Relaxed surfaces of MoN2Be (R3m)

Miller indices refer to the conventional cell with roughly a = 2.9 Å, c = 14.6 Å. A slab's termination, or an adsorbate's site, needn't be the most stable one. Unless it was free, the lattice is the bulk crystal's, which may come from another functional.

A (10-11) slab (6 Be, 6 Mo and 12 N atoms), relaxed in r2SCAN with the first 8 atoms held:
24
Lattice="2.8397 0 0 -1.4199 5.1029 0 0 0 27.9859" pbc="T T F"
Be 1.42 3.588 12.145
N 1.42 1.983 12.406
N 0 4.486 12.829
Mo 0 0.892 13.414
Be 0 3.983 14.572
N 0 2.378 14.833
N 1.42 4.881 15.256
Mo 1.42 1.288 15.841
N 1.42 1.23 7.606
Be 1.42 2.832 7.641
N 0 3.69 8.047
Mo 0 0.169 8.493
Be 0 3.21 9.71
N 0 1.578 9.989
N 1.42 4.106 10.412
Mo 1.42 0.491 10.982
Be 1.42 4.378 16.998
N 1.42 2.764 17.281
N 1.42 0.172 17.68
Mo 0 1.68 18.273
Be 0 4.736 19.501
N 0 3.115 19.8
N 0 0.54 20.057
Mo 1.42 1.942 20.66

A (11-20) slab (8 Be, 8 Mo and 16 N atoms), relaxed in r2SCAN:
32
Lattice="4.9185 0 0 1.6395 5.0366 0 0 0 24.519" pbc="T T F"
N 3.336 1.376 7.216
Mo 4.69 0.13 7.367
N 4.98 3.742 7.364
Be 3.569 2.931 7.559
Mo 2.382 0.128 8.655
N 0.78 1.321 8.709
Be 5.783 2.962 8.661
N 2.491 3.723 8.718
Mo 4.907 0.102 10.136
N 3.255 1.333 10.11
N 4.903 3.752 10.139
Be 3.283 2.968 10.154
Mo 2.437 0.108 11.542
Be 5.71 2.973 11.533
N 0.797 1.343 11.553
N 2.44 3.751 11.553
Mo 4.896 0.108 12.977
N 3.256 1.343 12.966
Be 3.251 2.973 12.986
N 4.9 3.751 12.966
Mo 2.448 0.102 14.383
N 0.796 1.333 14.409
Be 5.742 2.968 14.365
N 2.444 3.752 14.38
N 3.24 1.321 15.81
N 4.95 3.723 15.801
Mo 4.841 0.128 15.864
Be 3.324 2.962 15.858
Be 1.11 2.931 16.96
Mo 2.23 0.13 17.152
N 2.521 3.742 17.155
N 0.877 1.376 17.303

A (10-14) slab (14 Be, 14 Mo and 28 N atoms), relaxed in r2SCAN with the first 22 atoms held:
56
Lattice="5.6794 0 0 2.8397 6.01 0 0 0 29.0069" pbc="T T F"
Be 1.42 1.286 12.586
Be 4.26 1.286 12.586
N 2.84 0.188 12.849
N 5.679 0.188 12.849
Mo 4.26 4.581 12.775
Mo 7.099 4.581 12.775
N 1.42 2.649 13.473
N 4.26 2.649 13.473
Be 2.84 5.955 14.647
Be 5.679 5.955 14.647
Mo 2.84 3.24 14.836
Mo 5.679 3.24 14.836
N 4.26 4.856 14.91
N 7.099 4.856 14.91
N 2.84 1.307 15.534
N 5.679 1.307 15.534
Be 4.26 4.613 16.708
Be 7.099 4.613 16.708
Mo 1.42 1.898 16.897
Mo 4.26 1.898 16.897
N 2.84 3.515 16.971
N 5.679 3.515 16.971
N 2.839 0.805 7.399
Mo 1.476 1.245 8.618
Mo 4.203 1.245 8.618
N 5.679 2.834 8.704
Be 4.265 3.824 8.763
Be 7.094 3.824 8.763
N 2.839 2.939 8.883
N 4.25 5.346 9.325
N 7.109 5.346 9.325
Be 2.84 2.64 10.55
Be 5.679 2.594 10.512
Mo 2.84 5.925 10.706
Mo 5.679 5.923 10.7
N 1.412 1.517 10.781
N 4.268 1.517 10.781
N 2.84 3.996 11.441
N 5.679 3.983 11.4
N 4.259 5.97 17.599
N 7.099 5.986 17.599
Be 2.814 3.242 18.792
Be 5.705 3.242 18.791
Mo 2.835 0.558 18.96
Mo 5.684 0.558 18.96
N 1.42 2.174 18.965
N 4.259 2.169 19.106
N 2.837 4.623 19.668
N 5.681 4.623 19.668
Be 4.259 1.565 20.773
Mo 4.259 5.236 20.96
N 2.822 0.795 21.147
N 5.696 0.795 21.147
Mo 7.099 5.03 21.1
Be 1.419 1.834 21.412
N 7.098 3.436 21.901

A (01-15) slab (7 Be, 7 Mo and 14 N atoms), relaxed in r2SCAN with the first 10 atoms held:
28
Lattice="2.8397 0 0 1.4199 6.4937 0 0 0 27.1969" pbc="T T F"
N 2.84 4.947 11.251
N 1.42 1.352 11.496
Be 2.84 6.209 12.277
Mo 2.84 1.917 13.012
N 1.42 3.395 13.158
N 1.42 6.293 13.403
Be 1.42 4.656 14.185
Mo 1.42 0.365 14.92
N 2.84 1.843 15.066
N 2.84 4.741 15.311
Mo 2.839 0.135 7.443
N 1.419 1.469 7.383
N 1.419 4.601 7.746
Be 1.419 2.938 8.269
Mo 2.839 5.034 9.199
N 2.839 0.051 9.373
N 2.84 2.919 9.561
Be 2.84 1.341 10.359
Mo 1.42 3.478 11.093
Be 2.84 3.113 16.055
Mo 1.42 5.308 16.832
N 1.42 0.283 17
N 1.42 3.21 17.152
Be 1.42 1.6 18.052
Mo 2.84 3.675 18.638
N 2.84 1.703 19.022
N 1.42 5.131 18.999
Be 2.84 0.189 19.194

A (0001) slab (12 Be, 12 Mo and 24 N atoms), relaxed in r2SCAN with the first 24 atoms held:
48
Lattice="5.6794 0 0 -2.8397 4.9185 0 0 0 29.6899" pbc="T T F"
Be 0 1.64 12.327
Be 2.84 1.64 12.327
Be -1.42 4.099 12.327
Be 1.42 4.099 12.327
N 1.42 0.82 13.103
N 4.26 0.82 13.103
N 0 3.279 13.103
N 2.84 3.279 13.103
Mo 0 0 14.499
Mo 2.84 0 14.499
Mo -1.42 2.459 14.499
Mo 1.42 2.459 14.499
N 1.42 0.82 15.737
N 4.26 0.82 15.737
N 0 3.279 15.737
N 2.84 3.279 15.737
Be 1.42 0.82 17.363
Be 4.26 0.82 17.363
Be 0 3.279 17.363
Be 2.84 3.279 17.363
N 0 0 18.14
N 2.84 0 18.14
N -1.42 2.459 18.14
N 1.42 2.459 18.14
Be 0.03 0.017 7.557
Be 2.81 0.017 7.557
Be 1.42 2.425 7.557
N 1.42 4.099 7.814
N 0.074 1.597 8.066
N 2.767 1.597 8.066
N -1.419 4.183 8.066
Mo 4.26 0.847 9.43
Mo -0.024 3.265 9.43
Mo 2.864 3.265 9.43
Mo 1.42 0.82 9.516
N -0.029 1.656 10.7
N 2.869 1.656 10.7
N -1.42 4.065 10.7
N 1.42 4.099 10.66
Mo -0.02 1.651 19.522
Mo 2.859 1.651 19.522
Mo -1.42 4.076 19.522
Mo 1.42 4.099 19.651
N -1.42 2.459 20.674
N 0.074 0.043 20.818
N 2.766 0.043 20.818
N 1.42 2.373 20.818
Be 1.42 0.82 21.43
